Relaxed crystal structures

NaLaO2 (Fd-3m), relaxed in r2SCAN:
{"group": "Fd-3m", "origin": 2, "cell": {"a": 10.198}, "sites": [["Na", "16c", 0, 0, 0], ["La", "16d", 0.5, 0.5, 0.5], ["O", "32e", 0.2613, 0.2613, 0.2613]]}

TlLaO2 (Fd-3m), relaxed in r2SCAN:
{"group": "Fd-3m", "origin": 2, "cell": {"a": 10.68}, "sites": [["Tl", "16c", 0, 0, 0], ["La", "16d", 0.5, 0.5, 0.5], ["O", "32e", 0.2717, 0.2717, 0.2717]]}

LaO(OH) (P213), relaxed in r2SCAN:
{"group": "P2_13", "cell": {"a": 5.974}, "sites": [["La", "4a", 0.021, 0.021, 0.021], ["O", "4a", 0.6292, 0.6292, 0.6292], ["O", "4a", 0.3628, 0.3628, 0.3628], ["H", "4a", 0.4587, 0.4587, 0.4587]]}

LaC2 (Pa-3), relaxed in r2SCAN:
{"group": "Pa-3", "cell": {"a": 5.986}, "sites": [["La", "4a", 0, 0, 0], ["C", "8c", 0.438, 0.438, 0.438]]}
